Relaxed structures from a DFT study of the aqueous equilibrium C6H10NO6⁺ ⇌ C6H9NO6 + H⁺; ligand, in any protonation state: nitrilotriacetate

They can include metastable forms and fragments. Learned potentials proposed many of the starting structures.

A dissolved species (6 C, 10 H, 1 N and 6 O atoms, charge +1, singlet), relaxed in B3LYP-D4 in a continuum of water:
23
pbc="F F F"
N -0.024 -0.078 -0.056
C -1.415 -0.522 0.269
C -1.696 -0.327 1.744
O -0.976 0.316 2.481
O -2.826 -0.913 2.104
C 0.114 0.305 -1.495
C -0.415 1.707 -1.716
O -0.7 2.462 -0.81
O -0.486 1.998 -3.004
C 0.997 -1.092 0.353
C 2.326 -0.415 0.617
O 3.297 -1.299 0.77
O 2.455 0.789 0.702
H -2.129 0.094 -0.294
H -1.541 -1.568 -0.038
H -0.41 -0.432 -2.118
H 1.178 0.297 -1.77
H 1.077 -1.86 -0.427
H 0.673 -1.576 1.284
H 4.138 -0.849 0.985
H 0.16 0.777 0.503
H -0.78 2.922 -3.13
H -3.016 -0.735 3.046

A dissolved species (6 C, 10 H, 1 N and 6 O atoms, charge +1, singlet), relaxed in B3LYP-D4 in a continuum of water:
23
pbc="F F F"
N -0.09 -0.126 -0.06
C -1.479 -0.619 0.217
C -1.919 -0.447 1.658
O -2.883 -1.03 2.103
O -1.178 0.423 2.331
C 0.11 0.148 -1.518
C -0.48 1.495 -1.883
O -0.846 2.306 -1.058
O -0.509 1.673 -3.192
C 0.953 -1.054 0.476
C 2.231 -0.291 0.756
O 3.235 -1.107 1.022
O 2.293 0.921 0.76
H -2.183 -0.047 -0.402
H -1.539 -1.676 -0.072
H -0.336 -0.667 -2.103
H 1.187 0.182 -1.734
H 1.113 -1.871 -0.24
H 0.603 -1.488 1.422
H 4.039 -0.597 1.248
H 0.028 0.782 0.427
H -0.846 2.565 -3.408
H -1.502 0.524 3.248

A dissolved species (6 C, 10 H, 1 N and 6 O atoms, charge +1, singlet), relaxed in B3LYP-D4 in a continuum of water:
23
pbc="F F F"
N 0.061 -0.046 -0.154
C -0.338 -1.123 -1.119
C -0.854 -2.384 -0.454
O -0.936 -3.432 -1.055
O -1.238 -2.193 0.801
C 1.354 -0.356 0.53
C 1.404 0.335 1.877
O 2.611 0.267 2.412
O 0.437 0.855 2.393
C 0.089 1.296 -0.818
C -1.312 1.863 -0.9
O -1.355 2.941 -1.664
O -2.257 1.39 -0.303
H -1.151 -0.739 -1.751
H 0.522 -1.356 -1.758
H 1.424 -1.439 0.703
H 2.188 -0.055 -0.116
H 0.698 1.984 -0.215
H 0.552 1.199 -1.809
H 2.615 0.679 3.299
H -0.67 0.009 0.58
H -1.591 -3.018 1.188
H -2.254 3.325 -1.665

A dissolved species with 12 outer waters (6 C, 34 H, 1 N and 18 O atoms, charge +1, singlet), relaxed in B3LYP-D4 in a continuum of water:
59
pbc="F F F"
N -0.364 -1.84 -0.452
C -1.757 -2.221 -0.063
C -2.028 -1.783 1.364
O -1.179 -1.197 2.026
O -3.238 -2.057 1.757
C -0.248 -1.45 -1.892
C -0.591 0.02 -2.024
O -0.828 0.695 -1.031
O -0.565 0.466 -3.248
C 0.663 -2.843 -0.042
C 1.99 -2.139 0.174
O 3.004 -2.946 0.232
O 2.047 -0.917 0.295
H -2.468 -1.708 -0.722
H -1.893 -3.304 -0.185
H -0.905 -2.081 -2.505
H 0.785 -1.599 -2.231
H 0.735 -3.629 -0.804
H 0.358 -3.301 0.91
H 3.906 -2.443 0.393
H -0.148 -0.977 0.087
H -0.595 1.506 -3.249
H -3.431 -1.721 2.729
O -3.832 -1.253 4.08
H -3.649 -0.278 4.186
H -3.302 -1.694 4.763
O -2.747 2.249 0.128
H -2.09 1.869 -0.493
H -2.914 3.156 -0.173
O 2.939 0.741 -1.85
H 2.506 1.613 -1.694
H 2.562 0.158 -1.163
O 1.229 1.802 1.196
H 0.35 1.795 1.639
H 1.396 0.873 0.956
O -3.378 1.398 4.246
H -2.607 1.568 3.65
H -3.095 1.701 5.122
O 5.537 0.257 -1.13
H 5.938 1.038 -0.719
H 4.631 0.542 -1.406
O 2.154 -0.18 -4.354
H 1.19 -0.078 -4.292
H 2.466 0.136 -3.475
O -1.324 1.607 2.403
H -1.858 1.909 1.63
H -1.295 0.634 2.309
O 1.494 3.029 -1.212
H 1.314 2.666 -0.304
H 1.992 3.85 -1.073
O 5.243 -1.815 0.578
H 5.359 -1.026 -0.022
H 5.33 -1.47 1.48
O -0.404 2.999 -3.165
H -1.218 3.437 -2.867
H 0.241 3.099 -2.417
O -4.856 0.439 0.577
H -4.115 1.062 0.417
H -4.437 -0.362 0.926

A dissolved species with 12 outer waters (6 C, 34 H, 1 N and 18 O atoms, charge +1, singlet), relaxed in B3LYP-D4 in a continuum of water:
59
pbc="F F F"
N 0.157 -1.007 -0.502
C -1.22 -1.516 -0.214
C -1.434 -1.88 1.242
O -0.533 -1.941 2.065
O -2.701 -2.111 1.49
C 0.201 -0.309 -1.824
C -0.521 1.023 -1.827
O -1.117 1.452 -0.84
O -0.431 1.632 -2.969
C 1.147 -2.127 -0.475
C 2.588 -1.658 -0.417
O 3.418 -2.66 -0.478
O 2.894 -0.476 -0.307
H -1.944 -0.737 -0.477
H -1.412 -2.394 -0.848
H -0.236 -0.97 -2.587
H 1.249 -0.127 -2.088
H 0.988 -2.756 -1.362
H 0.958 -2.736 0.417
H 4.431 -2.389 -0.438
H 0.415 -0.297 0.26
H -0.903 2.578 -2.974
H -2.889 -2.345 2.477
O -1.201 -0.904 4.569
H -0.58 -0.971 5.311
H -0.763 -1.342 3.808
O -1.501 1.377 2.887
H -2.344 1.162 2.421
H -1.427 0.694 3.585
O 5.451 0.549 0.075
H 5.667 1.168 -0.639
H 4.517 0.285 -0.087
O -4.182 3.58 -2.98
H -4.202 2.932 -2.237
H -4.65 4.361 -2.648
O -3.917 1.645 -0.99
H -2.937 1.63 -1
H -4.176 0.839 -1.466
O -3.896 0.66 1.662
H -3.725 -0.286 1.518
H -3.976 1.035 0.758
O 0.746 0.858 1.429
H -0.082 1.054 1.942
H 1.362 0.484 2.076
O -1.118 4.222 -0.276
H -0.254 4.501 0.064
H -1.069 3.245 -0.319
O 5.884 -2.119 -0.382
H 5.931 -1.141 -0.252
H 6.287 -2.298 -1.268
O 6.953 -2.731 -2.838
H 6.516 -2.266 -3.569
H 7.891 -2.499 -2.93
O -3.297 -2.538 3.946
H -2.609 -1.997 4.404
H -3.155 -3.449 4.249
O -1.475 3.924 -3.005
H -1.308 4.237 -2.084
H -2.463 3.845 -3.059

A dissolved species with 12 outer waters (6 C, 34 H, 1 N and 18 O atoms, charge +1, singlet), relaxed in B3LYP-D4 in a continuum of water:
59
pbc="F F F"
N -0.752 -1.213 -0.615
C -2.028 -1.978 -0.779
C -2.307 -2.954 0.347
O -1.579 -3.078 1.322
O -3.414 -3.613 0.132
C -0.685 -0.101 -1.613
C -1.7 1.001 -1.385
O -2.404 1.081 -0.387
O -1.69 1.861 -2.369
C 0.432 -2.113 -0.793
C 1.732 -1.441 -0.394
O 2.778 -2.024 -0.903
O 1.759 -0.474 0.358
H -2.859 -1.263 -0.815
H -1.992 -2.513 -1.739
H -0.806 -0.527 -2.618
H 0.309 0.361 -1.554
H 0.464 -2.445 -1.838
H 0.301 -2.991 -0.148
H 3.679 -1.559 -0.608
H -0.729 -0.797 0.366
H -2.367 2.635 -2.24
H -3.652 -4.289 0.875
O -0.78 -0.204 1.99
H -0.317 0.646 2.176
H -1.702 -0.049 2.244
O 4.965 -0.972 -0.242
H 5.669 -1.285 -0.861
H 4.963 0.018 -0.307
O -1.923 -4.825 3.46
H -2.077 -4.328 4.278
H -1.734 -4.146 2.775
O 2.349 2.211 0.428
H 1.756 2.707 -0.19
H 2.142 1.263 0.288
O -2.545 5.547 -0.299
H -2.123 4.892 0.304
H -3.271 5.936 0.212
O -1.403 3.418 0.967
H -0.768 3.067 1.635
H -1.894 2.64 0.644
O 0.543 3.659 -1.047
H 0.185 3.19 -1.817
H -0.185 3.621 -0.383
O 0.524 2.208 2.488
H 1.292 2.277 1.869
H 0.859 2.428 3.37
O -4.118 -5.295 1.942
H -4.123 -6.203 1.6
H -3.387 -5.264 2.611
O 4.922 1.762 -0.431
H 5.556 2.193 0.162
H 4.03 2.04 -0.106
O -3.327 3.809 -2.223
H -4.224 3.509 -2.009
H -3.093 4.471 -1.517
O 6.926 -1.851 -1.968
H 7.219 -2.754 -1.763
H 6.602 -1.904 -2.881
